Relaxed surfaces of Te2Sb3As (P3m1)

Miller indices refer to the conventional cell with roughly a = 4.2 Å, c = 35.6 Å. A slab's termination, or an adsorbate's site, needn't be the most stable one. Unless it was free, the lattice is the bulk crystal's, which may come from another functional.

A (0001) slab (3 As, 9 Sb and 6 Te atoms), relaxed in r2SCAN+D4 with the first 12 atoms held:
18
Lattice="4.2029 0 0 -2.1015 3.6398 0 0 0 46.8065" pbc="T T F"
Sb 2.101 1.213 12.889
Te 0 0 14.636
Sb 0 2.427 17.227
As 2.101 1.213 18.559
Sb 0 0 20.722
As 0 2.427 22.042
Sb 2.101 1.213 24.209
As 0 0 25.533
Sb 0 2.427 27.751
Sb 2.101 1.213 29.316
Te 0 0 32.18
Sb 0 2.427 33.911
Te 2.101 1.213 7.14
Sb 0 0 8.852
Te 0 2.427 10.883
Te 2.101 1.213 35.927
Sb 0 0 37.944
Te 0 2.427 39.665

A (01-12) slab (9 As, 27 Sb and 18 Te atoms), relaxed in r2SCAN+D4 with the first 22 atoms held:
54
Lattice="4.2029 0 0 0 36.38 0 0 0 24.923" pbc="T T F"
Te 0 8.288 10.397
Te 2.101 0.71 10.706
Te 0 19.173 10.651
Te 2.101 11.586 10.962
Sb 0 29.038 11.112
Sb 2.101 21.954 11.321
Sb 0 2.649 11.549
Sb 0 13.516 11.806
As 2.101 30.578 12.036
As 0 23.502 12.243
Te 2.101 4.871 12.333
Te 2.101 15.742 12.59
Sb 0 32.994 12.781
Sb 2.101 25.864 12.999
Sb 0 7.078 13.121
Sb 0 17.947 13.378
Sb 2.101 34.77 13.657
As 0 27.401 13.924
Te 2.101 9.017 13.963
Te 2.101 19.901 14.217
Te 0 1.439 14.272
Te 0 12.314 14.528
Te 0 35.978 7.218
Te 0 10.693 7.337
Sb 2.101 27.999 7.805
Sb 2.101 1.453 7.954
Sb 2.101 12.411 8.192
Sb 0 20.759 8.227
As 0 29.6 8.452
As 2.101 22.45 8.706
Te 0 3.976 8.956
Te 0 15 8.99
Sb 2.101 32.008 9.481
Sb 2.101 6.272 9.585
Sb 2.101 16.962 9.748
Sb 0 24.918 9.729
Sb 0 33.893 9.931
As 2.101 26.587 10.161
Sb 2.101 29.937 14.841
Sb 0 22.771 14.999
Sb 2.101 3.627 15.154
Sb 2.101 14.329 15.337
As 0 31.605 15.258
As 2.101 24.434 15.444
Te 0 5.623 15.892
Te 0 16.659 15.996
Sb 2.101 34.444 16.469
Sb 0 26.904 16.6
Sb 2.101 8.214 16.732
Sb 0 0.018 16.797
Sb 2.101 19.11 16.985
As 2.101 28.537 17.17
Te 0 9.943 17.576
Te 0 21.006 17.709

A (01-18) slab (12 As, 36 Sb and 24 Te atoms), relaxed in r2SCAN+D4 with the first 29 atoms held:
72
Lattice="4.2029 0 0 0 46.0262 0 0 0 25.4908" pbc="T T F"
Sb 0 18.716 10.698
As 2.101 20.507 10.802
Te 2.101 43.366 10.927
Sb 0 14.475 11.03
As 2.101 16.274 11.127
Sb 0 41.259 11.082
Te 2.101 38.938 11.411
Te 2.101 11.7 11.729
Sb 0 36.606 11.75
Sb 0 9.58 11.895
Te 2.101 34.498 11.905
Te 2.101 7.262 12.222
Sb 0 4.927 12.563
Te 2.101 2.825 12.713
Sb 2.101 29.533 12.828
Sb 0 31.512 12.778
Sb 2.101 25.255 13.19
As 0 27.048 13.291
Sb 2.101 21.019 13.517
As 0 22.809 13.621
Te 0 45.669 13.746
Sb 2.101 16.777 13.848
As 0 18.576 13.945
Sb 2.101 43.561 13.901
Te 0 41.241 14.23
Te 0 14.003 14.548
Sb 2.101 38.909 14.568
Sb 2.101 11.883 14.713
Te 0 36.801 14.724
Sb 0 26.965 7.242
Sb 2.101 25.018 7.277
As 0 22.347 7.736
Sb 2.101 20.667 7.992
As 0 18.114 8.07
Sb 2.101 16.429 8.281
Te 0 40.869 8.26
As 0 13.788 8.482
Sb 2.101 38.66 8.476
Sb 2.101 12.018 8.685
Te 0 36.454 8.679
Te 0 9.232 9.016
Sb 2.101 33.937 8.962
Te 0 31.991 9.078
Sb 2.101 6.993 9.318
Te 0 4.817 9.503
Te 0 0.303 9.876
Sb 2.101 2.243 9.886
Sb 2.101 29.249 9.865
As 2.101 24.815 9.969
Sb 0 27.347 10.115
Sb 0 23.106 10.275
Sb 2.101 34.121 15.13
Te 0 9.612 15.164
Sb 0 32.232 15.52
Sb 2.101 7.112 15.581
As 2.101 29.425 15.633
Te 0 5.054 15.676
As 2.101 25.112 15.87
Sb 0 27.759 15.923
Sb 0 23.423 16.233
As 2.101 20.877 16.285
Sb 0 0.183 16.574
Te 2.101 2.145 16.59
Sb 0 19.211 16.577
Te 2.101 43.69 17.011
Sb 0 41.502 17.143
Te 2.101 16.568 17.225
Sb 0 14.572 17.372
Te 2.101 39.277 17.383
Te 2.101 12.077 17.743
Sb 0 9.872 18.122
Te 2.101 7.676 18.351

A (01-13) slab (9 As, 27 Sb and 18 Te atoms), relaxed in r2SCAN+D4 with the first 21 atoms held:
54
Lattice="4.2029 0 0 -2.1015 37.2793 0 0 0 25.1855" pbc="T T F"
Te 2.101 11.899 10.62
As 0 23.883 10.756
Sb 2.101 35.234 11.085
Sb 0 13.901 11.276
Sb 2.101 26.306 11.282
Te 2.101 1.049 11.406
Te 2.101 16.192 11.843
Sb 0 3.059 12.059
As 0 27.924 12.055
Sb 0 18.462 12.416
Te 2.101 5.346 12.628
Sb 2.101 30.351 12.581
Te 2.101 20.487 13.065
Sb 0 7.618 13.2
As 0 31.973 13.353
Sb 0 23.32 13.466
Te 2.101 9.628 13.854
Sb 2.101 34.449 13.863
Te 0 12.965 14.1
As 2.101 24.949 14.236
Sb 0 36.3 14.565
Te 0 10.538 7.176
Sb 2.101 12.371 7.786
Te 2.101 36.842 8.019
Sb 0 24.976 8.241
Te 0 14.993 8.425
Sb 2.101 1.448 8.566
As 2.101 26.671 8.614
Sb 2.101 17.113 8.967
Te 0 4.048 9.367
Sb 0 29.167 9.537
Te 0 19.243 9.588
Sb 2.101 6.336 9.757
As 2.101 30.843 9.872
Sb 2.101 22.218 10.165
Te 0 8.371 10.389
Sb 0 33.351 10.616
Sb 2.101 15.063 14.712
Sb 0 27.527 14.986
Te 0 2.117 15.169
Te 0 17.334 15.282
As 2.101 29.174 15.344
Sb 2.101 4.408 15.605
Sb 2.101 19.758 15.904
Te 0 6.457 16.139
Sb 0 31.625 16.102
Te 0 21.76 16.305
As 2.101 33.292 16.393
Sb 2.101 9.1 16.693
Sb 2.101 24.652 16.926
Te 0 10.904 17.369
As 0 26.31 17.404
Sb 0 36.112 17.39
Sb 0 0.793 17.695

A (01-13) slab (9 As, 27 Sb and 18 Te atoms), relaxed in r2SCAN+D4 with the first 22 atoms held:
54
Lattice="4.2029 0 0 -2.1015 37.2793 0 0 0 24.714" pbc="T T F"
Sb 2.101 33.102 10.423
Sb 0 11.769 10.614
Sb 2.101 24.174 10.62
Te 0 36.196 10.744
Te 2.101 14.06 11.181
Sb 0 0.927 11.397
As 0 25.792 11.393
Sb 0 16.329 11.754
Sb 2.101 28.219 11.919
Te 2.101 3.213 11.966
Te 2.101 18.355 12.403
Sb 0 5.486 12.538
As 0 29.841 12.691
Sb 0 21.188 12.804
Te 2.101 7.496 13.192
Sb 2.101 32.316 13.201
Te 0 10.832 13.438
As 2.101 22.817 13.574
Sb 0 34.168 13.903
Sb 2.101 12.835 14.094
Sb 0 25.24 14.1
Te 2.101 37.262 14.224
Te 2.101 34.733 7.363
Sb 0 22.717 7.607
Te 0 12.754 7.747
Sb 0 36.618 7.91
As 2.101 24.42 7.95
Sb 2.101 14.704 8.28
Te 0 1.945 8.668
Sb 0 27.026 8.819
Sb 2.101 4.191 9.062
Te 0 17.094 9.082
As 2.101 28.677 9.174
Sb 2.101 19.702 9.541
Te 0 6.233 9.751
Sb 0 31.233 9.922
Te 2.101 9.887 10
As 0 21.436 10.028
As 2.101 26.895 14.547
Sb 2.101 2.251 14.89
Te 0 15.061 15.021
Sb 2.101 17.747 15.406
Sb 0 29.438 15.421
Te 0 4.277 15.536
As 2.101 31.109 15.718
Te 0 19.678 15.757
Sb 2.101 6.871 15.99
Sb 2.101 22.569 16.275
Te 0 8.696 16.716
As 0 24.239 16.656
Sb 0 34.122 16.729
Sb 2.101 36.095 16.88
Te 2.101 11.878 17.059
Sb 0 13.799 17.525

A (01-11) slab (9 As, 27 Sb and 18 Te atoms), relaxed in r2SCAN+D4 with the first 20 atoms held:
54
Lattice="4.2029 0 0 -2.1015 35.8296 0 0 0 25.122" pbc="T T F"
Sb 2.101 33.208 10.74
Sb 0 21.059 10.761
Sb 2.101 6.078 11.071
Sb 2.101 28.128 11.259
Te 0 14.752 11.405
Te 2.101 0.351 11.656
As 2.101 22.507 11.833
Te 0 7.923 12.102
As 0 29.569 12.331
Sb 2.101 16.867 12.409
Sb 0 2.197 12.687
Sb 0 24.782 12.82
Te 2.101 11.147 12.993
Sb 2.101 31.899 13.313
Te 0 18.728 13.438
Te 2.101 4.329 13.689
As 2.101 26.219 13.893
Sb 0 12.985 14.025
Sb 2.101 21.429 14.382
Sb 0 33.578 14.361
Sb 0 5.547 7.52
Sb 2.101 20.305 7.478
Te 2.101 14.236 7.692
Sb 0 27.474 7.887
Te 2.101 35.256 8.111
As 0 21.877 8.227
Te 2.101 7.319 8.278
Sb 0 16.014 8.724
As 2.101 29.004 8.705
Sb 2.101 1.239 8.935
Te 0 10.734 9.106
Sb 2.101 24.204 9.464
Te 2.101 18.398 9.661
Te 0 3.864 9.982
Sb 0 31.379 10.004
Sb 2.101 12.401 10.103
As 0 25.82 10.068
Sb 0 6.677 15.017
As 0 23.04 15.045
Te 2.101 15.215 15.108
Sb 0 28.647 15.056
Te 0 0.75 15.426
As 2.101 30.259 15.644
Te 2.101 8.373 15.978
Sb 0 17.756 16.187
Sb 2.101 3.051 16.361
Sb 2.101 25.439 16.481
Te 0 11.765 16.821
Te 2.101 19.576 17.023
Sb 0 32.966 17.134
As 0 27.012 17.221
Te 0 4.866 17.386
Sb 2.101 13.532 17.595
Sb 2.101 34.827 17.751

A (01-18) slab (12 As, 36 Sb and 24 Te atoms), relaxed in r2SCAN+D4 with the first 27 atoms held:
72
Lattice="4.2029 0 0 0 46.0262 0 0 0 25.4301" pbc="T T F"
Te 2.101 16.306 10.761
Sb 0 41.212 10.781
Sb 0 14.186 10.926
Te 2.101 39.104 10.937
Te 2.101 11.867 11.254
Sb 0 9.532 11.594
Te 2.101 7.43 11.745
Sb 0 36.118 11.809
Sb 2.101 34.139 11.859
Sb 2.101 29.86 12.221
As 0 31.654 12.323
Sb 2.101 25.625 12.548
As 0 27.415 12.652
Te 0 4.248 12.778
Sb 2.101 2.141 12.933
Sb 2.101 21.383 12.88
As 0 23.182 12.977
Te 0 45.846 13.262
Te 0 18.609 13.58
Sb 2.101 43.515 13.6
Sb 2.101 16.488 13.745
Te 0 41.406 13.756
Te 0 14.17 14.072
Sb 2.101 11.835 14.413
Te 0 9.733 14.564
Sb 2.101 38.421 14.628
Sb 0 36.442 14.678
Te 0 45.375 7.126
Sb 2.101 43.183 7.386
As 0 18.501 7.706
Sb 2.101 16.739 7.789
Te 0 40.968 7.778
Te 0 13.819 8.043
Sb 2.101 38.43 8.176
Sb 2.101 11.592 8.318
Te 0 9.421 8.457
Te 0 36.442 8.508
Te 0 4.951 8.871
Sb 2.101 6.903 8.904
Sb 2.101 33.589 9.067
As 2.101 29.22 9.587
Sb 0 31.703 9.555
Te 2.101 2.009 9.782
As 2.101 25.047 9.844
Sb 0 27.551 9.781
Sb 0 45.986 9.89
Sb 0 23.393 10.033
As 2.101 20.905 10.229
Sb 0 19.143 10.278
Te 2.101 43.492 10.327
As 2.101 33.833 15.181
As 2.101 29.596 15.26
As 2.101 25.448 15.419
Sb 0 32.106 15.351
Sb 0 27.895 15.467
Sb 0 4.857 15.591
Te 2.101 6.807 15.589
Sb 0 23.798 15.677
Te 2.101 2.313 15.936
Sb 0 0.108 16.16
Sb 0 19.153 16.448
Te 2.101 21.12 16.482
Te 2.101 43.958 16.466
Te 2.101 16.585 16.715
Sb 0 41.173 16.842
Sb 0 14.374 17.106
Te 2.101 12.212 17.251
Sb 2.101 39.251 17.323
As 0 36.276 17.425
Sb 2.101 34.596 17.748
Sb 2.101 30.022 17.961
As 0 31.753 18.027

A (01-19) slab (12 As, 36 Sb and 24 Te atoms), relaxed in r2SCAN+D4 with the first 32 atoms held:
72
Lattice="4.2029 0 0 -2.1015 48.4111 0 0 0 24.2468" pbc="T T F"
Sb 0 26.254 9.985
Te 2.101 42.416 9.962
Sb 2.101 6.28 10.216
Sb 0 40.321 10.24
Sb 0 22.004 10.596
As 2.101 23.8 10.593
Te 0 3.985 10.677
Te 2.101 38.023 10.704
Sb 2.101 1.674 11.153
Sb 0 17.794 11.169
As 2.101 19.588 11.168
Sb 0 35.715 11.177
Te 2.101 47.995 11.426
Te 2.101 33.62 11.455
Sb 0 13.579 11.747
As 2.101 15.381 11.739
Sb 0 30.69 12.5
Te 2.101 10.85 12.607
Te 0 44.879 12.642
Sb 2.101 28.717 12.665
Sb 0 8.743 12.895
Sb 2.101 42.784 12.92
Sb 2.101 24.467 13.276
As 0 26.263 13.273
Te 2.101 6.448 13.357
Te 0 40.486 13.384
Sb 0 4.137 13.833
Sb 2.101 20.257 13.849
As 0 22.05 13.848
Sb 2.101 38.178 13.857
Te 2.101 2.047 14.106
Te 0 36.083 14.135
Sb 0 25.584 7.199
Te 2.101 5.753 7.422
Te 0 39.758 7.448
Sb 2.101 23.733 7.736
Sb 0 3.551 7.772
Sb 2.101 37.561 7.809
As 0 21.242 8.018
Te 2.101 1.38 8.068
Te 0 35.366 8.118
Sb 2.101 19.575 8.364
As 0 17.014 8.558
Sb 2.101 32.856 8.573
Sb 2.101 47.281 8.63
Sb 2.101 15.352 8.775
Te 0 30.922 8.834
Te 0 45.33 8.751
As 0 12.783 9.217
Sb 2.101 11.07 9.459
Sb 2.101 28.169 9.736
Te 0 8.366 9.893
As 0 17.712 14.192
Sb 2.101 16.019 14.477
Sb 2.101 33.409 14.715
Sb 0 31.548 15.206
Te 0 13.473 15.34
Te 2.101 47.548 15.328
Sb 0 45.598 15.436
As 2.101 28.762 15.49
Sb 2.101 11.512 15.561
Te 0 9.077 15.936
Sb 0 27.103 15.855
As 2.101 24.454 16.05
Te 2.101 43.083 16.024
Sb 2.101 6.864 16.306
Sb 0 40.92 16.263
Sb 0 22.794 16.438
Te 0 4.707 16.641
As 2.101 20.106 16.621
Te 2.101 38.694 16.639
Sb 0 18.417 16.833

A (01-19) slab (12 As, 36 Sb and 24 Te atoms), relaxed in r2SCAN+D4 with the first 28 atoms held:
72
Lattice="4.2029 0 0 -2.1015 48.4111 0 0 0 24.716" pbc="T T F"
Sb 0 35.616 10.581
Te 2.101 1.394 10.723
Te 2.101 15.776 10.688
Sb 2.101 33.643 10.746
Sb 0 13.669 10.977
Sb 2.101 47.71 11.001
Te 2.101 11.374 11.438
Sb 2.101 29.393 11.357
As 0 31.189 11.354
Te 0 45.412 11.465
Sb 0 9.063 11.914
Sb 2.101 25.183 11.93
As 0 26.976 11.929
Sb 2.101 43.104 11.938
Te 2.101 6.973 12.187
Te 0 41.009 12.216
Sb 2.101 20.968 12.508
As 0 22.77 12.5
Sb 2.101 38.079 13.261
Te 0 3.857 13.403
Te 0 18.239 13.368
Sb 0 36.106 13.426
Sb 2.101 1.762 13.681
Sb 2.101 16.132 13.656
Sb 0 31.856 14.037
As 2.101 33.652 14.034
Te 0 13.837 14.118
Te 2.101 47.875 14.145
As 0 17.803 7.51
Sb 2.101 16.053 7.685
Sb 2.101 32.994 7.955
Te 0 13.128 8.107
Te 2.101 47.159 8.204
Sb 2.101 10.958 8.547
Sb 0 31.139 8.488
Sb 0 44.986 8.598
As 2.101 28.62 8.755
Te 0 8.773 8.898
Sb 0 26.963 9.024
Te 2.101 42.769 8.983
As 2.101 24.461 9.262
Sb 0 40.209 9.339
Sb 2.101 6.234 9.4
Te 0 4.289 9.516
Te 2.101 38.282 9.548
Sb 0 22.822 9.561
As 2.101 20.34 9.887
Sb 0 18.587 10.046
As 2.101 29.343 14.367
Sb 0 27.65 14.655
Sb 2.101 11.365 14.801
As 2.101 25.197 14.813
Sb 0 45.427 14.868
Te 0 9.329 15.026
Te 2.101 43.409 15.102
Sb 0 23.567 15.157
Sb 0 40.754 15.47
Sb 2.101 38.894 15.98
Te 2.101 6.549 16.116
Te 2.101 20.943 16.112
Sb 0 4.595 16.184
Sb 0 18.979 16.186
As 0 36.122 16.307
Te 2.101 16.425 16.628
Sb 2.101 34.46 16.63
Te 2.101 2.109 16.799
As 0 31.715 16.809
Sb 2.101 30.027 17.022
Sb 2.101 48.376 16.994
Sb 0 14.265 17.111
Te 2.101 12.095 17.518
Te 0 46.146 17.557

A (0 1 -1 11) slab (15 As, 45 Sb and 30 Te atoms), relaxed in r2SCAN+D4 with the first 32 atoms held:
90
Lattice="4.2029 0 0 -2.1015 53.6057 0 0 0 26.3328" pbc="T T F"
Te 2.101 0.435 11.034
Te 2.101 42.719 10.978
As 2.101 32.862 11.102
Sb 0 31.075 11.284
Sb 0 8.184 11.452
Sb 2.101 51.984 11.519
Te 2.101 6.133 11.932
Te 0 17.461 11.981
As 2.101 28.729 12.096
Te 0 49.744 12.211
Sb 0 26.944 12.276
Sb 0 39.908 12.311
Sb 2.101 15.393 12.478
Sb 2.101 37.962 12.672
Sb 2.101 47.495 12.912
As 2.101 24.6 13.084
Te 0 13.155 13.167
Sb 0 22.808 13.272
Te 0 45.438 13.398
Te 0 3.153 13.454
As 0 35.581 13.522
Sb 2.101 33.794 13.705
Sb 2.101 1.097 13.94
Sb 2.101 10.903 13.872
Te 0 8.851 14.352
Te 2.101 20.179 14.401
As 0 31.447 14.516
Te 2.101 52.463 14.631
Sb 2.101 29.663 14.696
Sb 2.101 42.627 14.731
Sb 0 18.111 14.899
Sb 0 40.68 15.093
Te 0 11.845 7.238
As 2.101 23.611 7.409
Te 0 44.002 7.514
Sb 0 21.905 7.689
Sb 0 34.476 7.685
Sb 2.101 9.696 7.88
Sb 2.101 32.643 8.308
Sb 2.101 41.764 8.327
Te 0 7.553 8.416
As 2.101 19.155 8.438
Te 2.101 51.21 8.687
Sb 0 17.459 8.784
As 0 30.139 8.779
Te 0 39.807 9.144
Sb 0 49.201 9.076
Sb 2.101 5.12 9.233
Sb 2.101 28.512 9.286
Te 2.101 14.802 9.521
Te 0 3.202 9.635
As 0 26.075 9.684
Sb 0 12.743 9.937
Sb 2.101 37.191 9.915
Sb 2.101 24.384 9.98
Te 2.101 47.003 9.994
Sb 0 44.718 10.174
Sb 0 35.317 10.422
As 0 21.927 10.457
Te 2.101 10.46 10.669
Sb 2.101 20.21 10.862
As 0 27.217 15.291
Sb 0 50.161 15.3
Te 2.101 6.046 15.498
Te 2.101 15.948 15.689
Sb 2.101 25.525 15.651
As 2.101 38.163 15.755
Sb 0 36.462 16.107
Te 2.101 48.288 16.121
Sb 0 3.872 16.23
Sb 0 13.626 16.345
Sb 0 45.71 16.336
As 2.101 34.01 16.497
Te 0 23.035 16.57
Te 2.101 11.575 16.769
Te 2.101 1.886 17.02
Sb 0 32.39 17.018
Sb 2.101 21.073 17.143
Sb 2.101 43.908 17.227
As 2.101 29.766 17.486
Sb 2.101 53.075 17.611
As 0 40.767 17.821
Te 0 18.787 17.95
Sb 0 28.1 17.858
Te 0 51.173 18.169
Sb 2.101 6.568 18.267
Sb 2.101 39.104 18.282
Te 0 8.462 18.377
Sb 2.101 16.611 18.596
Te 0 14.494 19.103

A (0 1 -1 11) slab (15 As, 45 Sb and 30 Te atoms), relaxed in r2SCAN+D4 with the first 35 atoms held:
90
Lattice="4.2029 0 0 -2.1015 53.6057 0 0 0 27.2797" pbc="T T F"
Sb 2.101 36.62 11.439
As 2.101 13.726 11.611
Te 0 2.281 11.694
Sb 0 11.934 11.799
Te 0 34.563 11.925
As 0 24.707 12.049
Te 2.101 45.885 11.981
Sb 2.101 22.92 12.231
Sb 2.101 0.029 12.399
Sb 0 43.828 12.466
Te 2.101 9.305 12.927
Te 2.101 51.583 12.879
As 0 20.573 13.043
Sb 2.101 18.788 13.222
Te 2.101 41.588 13.157
Sb 2.101 31.753 13.258
Sb 0 7.237 13.425
Sb 0 29.806 13.619
Sb 0 39.339 13.859
As 0 16.444 14.031
Te 2.101 4.999 14.114
Sb 2.101 14.652 14.219
Te 2.101 37.282 14.345
Te 0 48.603 14.401
As 2.101 27.425 14.469
Sb 0 25.638 14.652
Sb 0 2.747 14.819
Sb 2.101 46.546 14.887
Te 2.101 0.695 15.299
Te 0 12.023 15.348
As 2.101 23.291 15.463
Sb 0 21.507 15.643
Te 0 44.307 15.578
Sb 0 34.471 15.678
Sb 2.101 9.956 15.846
Te 2.101 40.313 7.227
As 0 19.668 7.424
Sb 2.101 17.969 7.593
Sb 0 38.146 7.796
Te 2.101 3.718 8.209
As 0 15.226 8.281
Te 2.101 36.03 8.437
Sb 2.101 26.314 8.629
Sb 2.101 13.582 8.764
Sb 0 1.553 8.884
Sb 0 24.488 9.226
Sb 0 33.561 9.206
As 0 10.985 9.332
Te 0 53.036 9.344
Te 2.101 31.612 9.461
Te 0 43.238 9.569
Sb 2.101 9.282 9.698
As 2.101 22.051 9.692
Sb 2.101 41.174 9.935
Sb 0 20.361 10.046
Sb 2.101 50.585 10.17
As 2.101 17.929 10.356
Te 0 6.647 10.492
Te 0 48.659 10.464
Te 0 38.846 10.645
Sb 0 16.221 10.738
Sb 0 29.096 10.777
Sb 2.101 4.576 10.899
Sb 2.101 27.256 11.344
Sb 2.101 32.533 16.042
As 2.101 19.069 16.107
Sb 2.101 42.042 16.333
As 0 30.051 16.535
Te 0 7.786 16.649
Sb 0 17.377 16.56
Te 0 40.017 16.785
Te 2.101 51.547 16.787
Sb 2.101 28.452 17.003
Sb 0 49.609 17.097
Sb 2.101 5.445 17.317
As 0 25.847 17.391
Sb 2.101 37.456 17.54
Te 2.101 14.916 17.62
Te 0 3.394 17.715
Te 2.101 47.183 17.924
Sb 2.101 24.223 17.959
Sb 0 12.944 18.089
Sb 0 35.635 18.25
Sb 0 45.033 18.391
As 0 21.542 18.462
Sb 2.101 19.895 18.771
Te 2.101 10.628 18.903
Te 2.101 42.896 19.055
Sb 0 8.467 19.523
Te 2.101 6.327 20.052

A (0 1 -1 12) slab (15 As, 45 Sb and 30 Te atoms), relaxed in r2SCAN+D4 with the first 34 atoms held:
90
Lattice="4.2029 0 0 0 56.3763 0 0 0 26.4395" pbc="T T F"
Sb 0 50.794 11.324
Sb 2.101 2.023 11.599
As 2.101 39.615 11.589
Te 2.101 11.302 11.743
Sb 0 19.062 11.828
Sb 0 37.84 11.845
Sb 2.101 48.865 11.769
Te 0 28.352 11.958
Te 0 56.365 12.173
Sb 0 9.268 12.316
Te 2.101 17.033 12.396
Sb 2.101 26.308 12.544
As 0 46.522 12.72
As 2.101 35.533 12.754
Sb 0 33.751 13.019
Sb 2.101 44.745 12.979
Te 2.101 7.06 13.103
Te 0 24.102 13.328
Sb 2.101 53.614 13.625
Sb 0 4.843 13.901
As 0 42.435 13.891
Te 0 14.122 14.044
Sb 2.101 21.882 14.129
Sb 2.101 40.66 14.147
Sb 0 51.685 14.07
Te 2.101 31.172 14.259
Te 2.101 2.808 14.475
Sb 2.101 12.088 14.618
Te 0 19.853 14.697
Sb 0 29.128 14.845
As 2.101 49.342 15.021
As 0 38.353 15.055
Sb 2.101 36.571 15.32
Sb 0 47.565 15.28
Te 2.101 5.531 7.239
Te 0 22.582 7.448
Sb 0 3.381 7.891
Sb 2.101 20.447 8.19
As 0 41.147 8.366
As 2.101 30.021 8.479
Te 2.101 1.306 8.636
Te 0 18.34 8.797
Sb 2.101 39.483 8.8
Sb 0 28.319 8.863
Sb 2.101 47.866 9.1
As 0 36.85 9.351
Te 0 8.552 9.465
Sb 0 55.209 9.503
Te 2.101 25.604 9.63
Sb 2.101 15.935 9.721
Sb 2.101 35.205 9.697
Sb 2.101 6.497 9.908
Sb 0 46.1 9.888
Te 2.101 53.28 9.86
Te 0 14.022 10.107
Sb 0 23.558 10.111
As 0 32.832 10.503
As 2.101 43.711 10.467
Te 0 4.207 10.713
Te 2.101 21.318 10.933
Sb 2.101 31.105 10.893
Sb 0 42.052 10.873
Te 0 9.888 15.487
Te 2.101 26.977 15.733
Sb 0 56.356 15.697
As 2.101 45.109 15.997
Sb 2.101 7.653 16.281
Te 2.101 17.161 16.306
Sb 2.101 54.495 16.344
Sb 0 43.435 16.431
Sb 0 24.676 16.527
Sb 0 15.239 16.701
Te 0 34.255 16.655
Te 0 5.641 16.795
Te 2.101 22.624 16.975
Sb 2.101 32.288 16.961
As 2.101 40.986 16.957
As 0 52.028 17.001
Sb 0 39.375 17.52
Sb 2.101 50.431 17.502
Sb 2.101 3.069 17.585
Te 2.101 12.856 17.635
Te 0 29.866 17.827
As 0 47.766 18.037
Sb 0 1.237 18.243
Sb 0 10.738 18.242
Sb 2.101 46.118 18.503
Sb 2.101 27.788 18.578
Te 2.101 8.612 18.965
Te 0 25.639 19.204

A (10-10) slab (9 As, 27 Sb and 18 Te atoms), relaxed in r2SCAN+D4 with the first 24 atoms held:
54
Lattice="4.2029 0 0 0 35.6442 0 0 0 27.6261" pbc="T T F"
Sb 0 5.738 11.993
Sb 0 12.309 11.993
Te 0 18.082 11.993
Sb 0 24.168 11.993
As 0 28.979 11.993
Te 0 35.626 11.993
Sb 2.101 1.713 13.206
Te 2.101 7.468 13.206
Te 2.101 14.333 13.206
Sb 2.101 20.673 13.206
As 2.101 25.488 13.206
Sb 2.101 31.197 13.206
Te 0 3.732 14.42
Te 0 10.586 14.42
Sb 0 16.335 14.42
As 0 22.005 14.42
Sb 0 27.655 14.42
Sb 0 32.762 14.42
Sb 2.101 5.738 15.633
Sb 2.101 12.309 15.633
Te 2.101 18.082 15.633
Sb 2.101 24.168 15.633
As 2.101 28.979 15.633
Te 2.101 35.626 15.633
Te 0 10.152 7.211
Sb 2.101 11.773 8.222
Te 2.101 35.422 8.281
Sb 0 1.332 9.446
Te 0 14.271 9.564
Sb 0 30.612 9.653
Sb 0 20.178 9.951
Sb 2.101 32.35 10.535
Sb 2.101 16.062 10.69
Te 2.101 10.542 10.806
As 2.101 21.728 10.789
Te 2.101 3.612 10.966
Sb 2.101 27.407 11.111
Te 0 14.48 16.663
As 0 25.614 16.661
Te 0 7.506 16.826
Sb 0 1.965 16.897
Sb 0 20.844 16.91
Sb 0 31.638 17.101
As 2.101 22.366 17.738
Sb 2.101 33.489 17.861
Te 2.101 3.799 18.025
Sb 2.101 16.708 18.184
Sb 2.101 27.999 18.212
As 0 29.47 19.101
Sb 0 24.597 19.239
Te 0 18.294 19.345
Sb 0 6.267 19.402
As 2.101 26.044 20.137
Te 2.101 7.886 20.423

A (10-10) slab (15 As, 45 Sb and 30 Te atoms), relaxed in r2SCAN+D4 with the first 24 atoms held:
90
Lattice="4.2029 0 0 0 35.6442 0 0 0 34.9058" pbc="T T F"
Sb 2.101 5.738 15.633
Sb 2.101 12.309 15.633
Te 2.101 18.082 15.633
Sb 2.101 24.168 15.633
As 2.101 28.979 15.633
Te 2.101 35.626 15.633
Sb 0 1.713 16.846
Te 0 7.468 16.846
Te 0 14.333 16.846
Sb 0 20.673 16.846
As 0 25.488 16.846
Sb 0 31.197 16.846
Te 2.101 3.732 18.06
Te 2.101 10.586 18.06
Sb 2.101 16.335 18.06
As 2.101 22.005 18.06
Sb 2.101 27.655 18.06
Sb 2.101 32.762 18.06
Sb 0 5.738 19.273
Sb 0 12.309 19.273
Te 0 18.082 19.273
Sb 0 24.168 19.273
As 0 28.979 19.273
Te 0 35.626 19.273
Te 0 10.005 7.117
Sb 2.101 11.67 8.057
Te 2.101 35.231 8.11
Sb 0 1.136 9.251
Te 0 14.237 9.275
Sb 0 20.16 9.725
Sb 0 30.465 9.794
Sb 2.101 16.044 10.518
Te 2.101 3.537 10.598
Te 2.101 10.579 10.698
As 2.101 21.561 10.711
Sb 2.101 32.205 10.686
Sb 2.101 27.335 10.955
Sb 0 12.44 11.729
Te 0 18.037 11.794
Te 0 35.53 11.848
Sb 0 5.479 11.902
Sb 0 24.094 11.926
As 0 28.753 11.964
Sb 2.101 1.765 12.884
Te 2.101 14.505 12.966
As 2.101 25.477 12.999
Te 2.101 7.261 13.119
Sb 2.101 20.655 13.223
Sb 2.101 31.045 13.34
As 0 22.25 14.031
Te 0 3.757 14.271
Te 0 10.682 14.312
Sb 0 16.431 14.418
Sb 0 32.714 14.39
Sb 0 27.527 14.706
As 2.101 25.579 20.23
Sb 2.101 20.679 20.487
Sb 2.101 1.565 20.602
Te 2.101 7.348 20.619
Sb 2.101 31.369 20.583
Te 2.101 14.284 20.65
As 0 22.098 21.499
Sb 0 27.718 21.644
Sb 0 33.061 21.582
Te 0 10.809 21.834
Te 0 3.541 21.949
Sb 0 16.247 21.994
As 2.101 29.216 22.528
Te 2.101 18.19 22.965
Sb 2.101 24.174 23.032
Sb 2.101 12.55 23.05
Te 2.101 35.592 23.116
Sb 2.101 5.575 23.228
Sb 0 20.922 24.043
As 0 25.641 24.012
Sb 0 1.953 24.333
Te 0 7.433 24.255
Te 0 14.58 24.33
Sb 0 31.756 24.341
As 2.101 22.333 25.046
Sb 2.101 28.218 25.211
Te 2.101 3.771 25.627
Sb 2.101 16.997 25.615
Sb 2.101 33.237 25.554
As 0 29.652 26.155
Sb 0 24.847 26.566
Te 0 18.645 26.664
Sb 0 6.323 26.887
As 2.101 26.422 27.266
Te 2.101 7.988 27.832
